Relaxed structures: Pm-3m ScAl3(110) on Cmcm Al2TiO5(010)

3 cells of ScAl3(110) on 2 of Al2TiO5(010), with [1-11] along [100]; the film is strained by +1.6% and −3.5% in the plane and +1.0% along its normal. The learned potential PET-MAD placed the film on the substrate, for up to three pairs of terminations. DFT then relaxed up to 6 Å on each side of the interface, with the rest of the substrate held and the rest of the film rigid, and the same atoms of each slab alone.

The interface (68 Al, 80 O, 12 Sc and 16 Ti atoms), relaxed in r2SCAN+rVV10:
176
Lattice="7.1802 0 0 0 9.6411 0 0 0 43.2" pbc="T T F"
O 3.589 0.972 6.875
O 7.179 0.972 6.875
O 3.586 3.851 6.872
O 7.177 3.851 6.872
Ti 3.589 2.413 7.897
Ti 7.179 2.413 7.897
Al 3.589 5.256 7.949
Al 7.179 5.256 7.949
Al 0 9.207 7.953
Al 3.59 9.207 7.953
O 1.794 5.519 8.143
O 5.384 5.519 8.143
O 1.795 8.951 8.147
O 5.385 8.951 8.147
O 3.589 7.234 8.598
O 7.179 7.234 8.598
O 1.794 2.412 8.834
O 5.384 2.412 8.834
Ti 1.795 7.231 9.417
Ti 5.385 7.231 9.417
O 3.589 0.617 9.459
O 7.179 0.617 9.459
O 3.589 4.205 9.456
O 7.179 4.205 9.456
Al 1.793 0.648 9.829
Al 5.384 0.648 9.829
Al 1.793 4.171 9.828
Al 5.383 4.171 9.828
O 1.794 5.931 10.689
O 5.384 5.931 10.689
O 1.793 8.529 10.691
O 5.383 8.529 10.691
O 1.794 1.138 11.563
O 5.384 1.138 11.563
O 1.794 3.681 11.563
O 5.384 3.681 11.563
Al 1.795 5.361 12.438
Al 5.385 5.361 12.438
Al 1.795 9.101 12.438
Al 5.385 9.101 12.438
Ti 1.795 2.41 12.853
Ti 5.385 2.41 12.853
O 0 5.46 12.874
O 3.59 5.46 12.874
O 0 9.002 12.874
O 3.59 9.002 12.874
O 1.795 7.231 13.316
O 5.385 7.231 13.316
O 0 2.41 13.603
O 3.59 2.41 13.603
O 1.795 0.639 14.045
O 5.385 0.639 14.045
O 1.795 4.182 14.045
O 5.385 4.182 14.045
Ti 0 7.231 14.066
Ti 3.59 7.231 14.066
Al 0 0.54 14.482
Al 3.59 0.54 14.482
Al 0 4.28 14.482
Al 3.59 4.28 14.482
O 0 5.948 15.376
O 3.59 5.948 15.376
O 0 8.514 15.376
O 3.59 8.514 15.376
O 0 1.127 16.207
O 3.59 1.127 16.207
O 0 3.693 16.207
O 3.59 3.693 16.207
Al 0 5.361 17.101
Al 3.59 5.361 17.101
Al 0 9.101 17.101
Al 3.59 9.101 17.101
Ti 0 2.41 17.517
Ti 3.59 2.41 17.517
O 1.795 5.46 17.538
O 5.385 5.46 17.538
O 1.795 9.002 17.538
O 5.385 9.002 17.538
O 0 7.231 17.98
O 3.59 7.231 17.98
O 1.795 2.41 18.267
O 5.385 2.41 18.267
O 0 0.639 18.709
O 3.59 0.639 18.709
O 0 4.182 18.709
O 3.59 4.182 18.709
Ti 1.795 7.231 18.73
Ti 5.385 7.231 18.73
Al 1.795 0.54 19.145
Al 5.385 0.54 19.145
Al 1.795 4.28 19.145
Al 5.385 4.28 19.145
O 1.827 5.954 20.026
O 5.387 8.502 20.025
O 5.341 5.957 20.072
O 1.81 8.514 20.06
O 1.806 1.116 20.887
O 5.39 1.052 20.929
O 5.37 3.714 20.879
O 1.801 3.77 20.953
Al 1.811 5.515 21.718
Al 5.401 8.918 21.733
Al 5.335 5.399 21.799
Al 1.821 9.074 21.78
Ti 1.831 2.416 22.152
Ti 5.332 2.385 22.159
O 0.064 5.437 22.246
O 3.657 9.04 22.287
O 7.15 9.032 22.25
O 3.496 5.414 22.388
O 1.804 7.298 22.627
O 5.436 7.169 22.682
O 0.023 2.418 22.892
O 3.558 2.405 22.897
O 5.356 4.094 23.345
O 1.805 0.604 23.42
Ti 3.593 7.266 23.479
Al 0.02 0.593 23.636
Al 7.123 4.228 23.576
Ti 0.112 7.196 23.622
O 5.415 0.887 23.664
O 1.738 4.049 23.838
Al 3.582 0.587 23.863
Al 3.603 4.236 23.968
O 3.96 8.621 24.77
O 7.016 8.861 24.832
O 6.959 5.512 24.874
O 4.146 5.816 24.884
Sc 5.402 0.25 25.976
Sc 1.081 4.058 26.139
Al 5.59 5.484 26.107
Al 3.329 2.244 26.216
Sc 3.315 7.187 26.291
Al 0.851 8.54 26.314
Al 5.697 3.006 27.388
Al 0.884 1.479 27.45
Al 3.289 4.627 27.717
Al 0.953 6.263 27.81
Al 5.658 7.806 27.764
Al 3.215 9.544 27.762
Al 5.67 0.668 29.053
Al 0.867 3.806 29.071
Sc 5.661 5.399 29.084
Sc 3.285 2.258 29.159
Al 3.27 7.078 29.176
Sc 0.863 8.703 29.156
Al 0.862 1.459 30.566
Al 5.682 3.03 30.56
Al 3.271 4.661 30.585
Al 0.886 6.242 30.584
Al 5.654 7.87 30.564
Al 3.278 9.478 30.586
Sc 5.668 0.635 32.058
Al 3.275 2.24 32.053
Sc 0.881 3.849 32.058
Al 5.668 5.454 32.053
Sc 3.275 7.063 32.058
Al 0.881 8.668 32.053
Al 0.869 1.455 33.534
Al 5.681 3.029 33.531
Al 3.262 4.668 33.534
Al 0.894 6.243 33.531
Al 5.655 7.882 33.534
Al 3.288 9.457 33.531
Sc 3.275 2.241 34.923
Sc 5.668 5.455 34.923
Sc 0.881 8.669 34.923
Al 5.667 0.633 35.127
Al 0.88 3.847 35.127
Al 3.274 7.06 35.127
Al 0.829 1.473 36.376
Al 5.728 3.007 36.372
Al 3.223 4.686 36.376
Al 0.941 6.221 36.372
Al 5.616 7.9 36.376
Al 3.334 9.435 36.372

The strained slab of Pm-3m ScAl3(110) alone (36 Al and 12 Sc atoms), relaxed in r2SCAN+rVV10:
48
Lattice="7.1802 0 0 0 9.6411 0 0 0 24" pbc="T T F"
Sc 5.681 0.636 6.92
Al 3.287 2.243 6.948
Sc 0.894 3.85 6.92
Al 5.68 5.456 6.948
Sc 3.287 7.063 6.92
Al 0.893 8.67 6.948
Al 0.894 1.431 8.343
Al 5.681 3.054 8.343
Al 3.287 4.645 8.343
Al 0.894 6.268 8.343
Al 5.681 7.858 8.343
Al 3.288 9.482 8.343
Al 5.682 0.635 9.821
Al 0.895 3.849 9.821
Al 3.288 7.062 9.821
Sc 3.288 2.242 9.89
Sc 5.682 5.456 9.89
Sc 0.895 8.669 9.89
Al 0.878 1.455 11.275
Al 5.7 3.028 11.273
Al 3.272 4.669 11.275
Al 0.913 6.242 11.273
Al 5.665 7.883 11.275
Al 3.306 9.455 11.273
Sc 5.683 0.635 12.769
Al 3.289 2.24 12.764
Sc 0.896 3.849 12.769
Al 5.683 5.454 12.764
Sc 3.289 7.062 12.769
Al 0.896 8.667 12.764
Al 0.883 1.454 14.245
Al 5.695 3.029 14.242
Al 3.277 4.668 14.245
Al 0.909 6.243 14.242
Al 5.67 7.882 14.245
Al 3.302 9.456 14.242
Sc 3.289 2.241 15.634
Sc 5.682 5.455 15.634
Sc 0.896 8.669 15.634
Al 5.681 0.633 15.838
Al 0.895 3.846 15.838
Al 3.288 7.06 15.838
Al 0.844 1.472 17.086
Al 5.742 3.007 17.082
Al 3.237 4.686 17.086
Al 0.955 6.221 17.082
Al 5.63 7.9 17.086
Al 3.349 9.434 17.082

The interface (68 Al, 80 O, 12 Sc and 16 Ti atoms), relaxed in r2SCAN+rVV10:
176
Lattice="7.1802 0 0 0 9.6411 0 0 0 43.2" pbc="T T F"
O 3.589 0.972 6.747
O 7.179 0.972 6.747
O 3.586 3.851 6.744
O 7.177 3.851 6.744
Ti 3.589 2.413 7.768
Ti 7.179 2.413 7.768
Al 3.589 5.256 7.821
Al 7.179 5.256 7.821
Al 0 9.207 7.824
Al 3.59 9.207 7.824
O 1.794 5.519 8.014
O 5.384 5.519 8.014
O 1.795 8.951 8.019
O 5.385 8.951 8.019
O 3.589 7.234 8.469
O 7.179 7.234 8.469
O 1.794 2.412 8.706
O 5.384 2.412 8.706
O 3.589 0.617 9.331
O 7.179 0.617 9.331
O 3.589 4.205 9.328
O 7.179 4.205 9.328
Ti 1.795 7.231 9.288
Ti 5.385 7.231 9.288
Al 1.793 0.648 9.7
Al 5.384 0.648 9.7
Al 1.793 4.171 9.7
Al 5.383 4.171 9.7
O 1.794 5.931 10.561
O 5.384 5.931 10.561
O 1.793 8.529 10.563
O 5.383 8.529 10.563
O 1.794 1.138 11.435
O 5.384 1.138 11.435
O 1.794 3.681 11.434
O 5.384 3.681 11.434
Al 1.795 5.361 12.309
Al 5.385 5.361 12.309
Al 1.795 9.101 12.309
Al 5.385 9.101 12.309
Ti 1.795 2.41 12.725
Ti 5.385 2.41 12.725
O 0 5.46 12.746
O 3.59 5.46 12.746
O 0 9.002 12.746
O 3.59 9.002 12.746
O 1.795 7.231 13.188
O 5.385 7.231 13.188
O 0 2.41 13.475
O 3.59 2.41 13.475
O 1.795 0.639 13.917
O 5.385 0.639 13.917
O 1.795 4.182 13.917
O 5.385 4.182 13.917
Ti 0 7.231 13.938
Ti 3.59 7.231 13.938
Al 0 0.54 14.353
Al 3.59 0.54 14.353
Al 0 4.28 14.353
Al 3.59 4.28 14.353
O 0 5.948 15.248
O 3.59 5.948 15.248
O 0 8.514 15.248
O 3.59 8.514 15.248
O 0 1.127 16.078
O 3.59 1.127 16.078
O 0 3.693 16.078
O 3.59 3.693 16.078
Al 0 5.361 16.973
Al 3.59 5.361 16.973
Al 0 9.101 16.973
Al 3.59 9.101 16.973
Ti 0 2.41 17.389
Ti 3.59 2.41 17.389
O 1.795 5.46 17.41
O 5.385 5.46 17.41
O 1.795 9.002 17.41
O 5.385 9.002 17.41
O 0 7.231 17.851
O 3.59 7.231 17.851
O 1.795 2.41 18.139
O 5.385 2.41 18.139
O 0 0.639 18.58
O 3.59 0.639 18.58
O 0 4.182 18.58
O 3.59 4.182 18.58
Ti 1.795 7.231 18.601
Ti 5.385 7.231 18.601
Al 1.795 0.54 19.017
Al 5.385 0.54 19.017
Al 1.795 4.28 19.017
Al 5.385 4.28 19.017
O 1.795 5.946 19.913
O 5.385 5.943 19.914
O 1.802 8.519 19.905
O 5.383 8.515 19.903
O 1.782 1.137 20.753
O 5.395 1.121 20.763
O 1.801 3.698 20.76
O 5.388 3.69 20.765
Al 5.383 5.344 21.625
Al 1.792 5.352 21.632
Al 1.799 9.122 21.604
Al 5.388 9.098 21.614
Ti 1.817 2.421 22.078
Ti 5.372 2.408 22.078
O 7.169 5.408 22.103
O 3.603 5.459 22.107
O 0.01 9.032 22.058
O 3.584 9.018 22.065
O 1.774 7.201 22.418
O 5.394 7.268 22.418
O 3.598 2.328 22.771
O 0.001 2.387 22.886
Ti 3.575 7.247 23.086
Ti 7.17 7.23 23.206
O 5.41 0.59 23.317
O 1.817 0.669 23.284
O 5.34 4.125 23.327
O 1.809 4.204 23.291
Al 0.04 0.507 23.607
Al 3.603 0.527 23.749
Al 7.152 4.301 23.723
Al 3.574 4.369 23.854
O 6.806 5.977 24.53
O 0.293 8.547 24.522
O 3.551 8.493 24.524
O 3.545 6.056 24.595
Al 3.701 7.352 25.948
Al 3.434 2.382 26.113
Al 6.104 5.79 26.214
Al 0.959 3.881 26.342
Al 0.731 8.702 26.267
Al 5.599 0.738 26.446
Al 5.773 3.194 27.596
Al 3.265 9.543 27.595
Sc 3.452 4.819 27.659
Al 1.062 6.402 27.653
Sc 0.907 1.479 27.753
Sc 5.697 7.962 27.912
Al 3.399 2.338 29.062
Al 0.971 3.956 29.127
Al 5.733 0.787 29.23
Al 5.771 5.524 29.196
Al 3.338 7.174 29.198
Al 0.938 8.77 29.232
Al 0.954 1.558 30.624
Al 3.349 4.739 30.608
Sc 0.956 6.366 30.638
Sc 3.341 9.582 30.617
Sc 5.742 3.161 30.652
Al 5.733 7.977 30.688
Al 5.733 0.747 32.124
Al 3.355 2.341 32.12
Al 0.947 3.961 32.124
Al 5.748 5.555 32.12
Al 3.34 7.175 32.124
Al 0.962 8.769 32.12
Sc 0.953 1.546 33.51
Sc 3.347 4.759 33.51
Sc 5.74 7.973 33.51
Al 5.741 3.151 33.591
Al 0.954 6.365 33.591
Al 3.347 9.579 33.591
Al 5.745 0.733 35.064
Al 3.343 2.359 35.065
Al 0.959 3.946 35.064
Al 5.737 5.573 35.065
Al 3.352 7.16 35.064
Al 0.95 8.787 35.065
Al 0.953 1.545 36.47
Sc 5.738 3.153 36.511
Al 3.346 4.759 36.47
Sc 0.951 6.367 36.511
Al 5.739 7.973 36.47
Sc 3.345 9.581 36.511

The strained slab of Pm-3m ScAl3(110) alone (36 Al and 12 Sc atoms), relaxed in r2SCAN+rVV10:
48
Lattice="7.1802 0 0 0 9.6411 0 0 0 24" pbc="T T F"
Al 5.7 0.769 6.902
Al 3.399 2.324 6.902
Al 0.914 3.983 6.902
Al 5.793 5.537 6.902
Al 3.307 7.197 6.902
Al 1.007 8.751 6.902
Al 5.747 3.153 8.152
Al 0.96 6.367 8.152
Al 3.353 9.58 8.153
Sc 0.96 1.546 8.353
Sc 3.354 4.76 8.353
Sc 5.747 7.974 8.353
Al 5.724 0.762 9.741
Al 3.377 2.331 9.741
Al 0.938 3.975 9.741
Al 5.77 5.544 9.741
Al 3.331 7.189 9.741
Al 0.983 8.758 9.74
Al 0.96 1.546 11.201
Sc 5.747 3.153 11.217
Al 3.354 4.76 11.201
Sc 0.961 6.367 11.217
Al 5.747 7.974 11.201
Sc 3.354 9.58 11.217
Al 5.739 0.749 12.701
Al 3.361 2.343 12.697
Al 0.953 3.963 12.701
Al 5.755 5.557 12.697
Al 3.346 7.177 12.701
Al 0.968 8.771 12.697
Sc 0.959 1.548 14.087
Sc 3.353 4.761 14.087
Sc 5.746 7.975 14.087
Al 5.747 3.153 14.168
Al 0.96 6.367 14.168
Al 3.353 9.58 14.168
Al 5.751 0.735 15.642
Al 3.349 2.361 15.642
Al 0.965 3.948 15.642
Al 5.743 5.575 15.642
Al 3.358 7.162 15.642
Al 0.956 8.789 15.642
Al 0.959 1.547 17.047
Al 3.352 4.761 17.047
Al 5.746 7.975 17.047
Sc 5.744 3.155 17.088
Sc 0.957 6.369 17.088
Sc 3.351 9.583 17.088
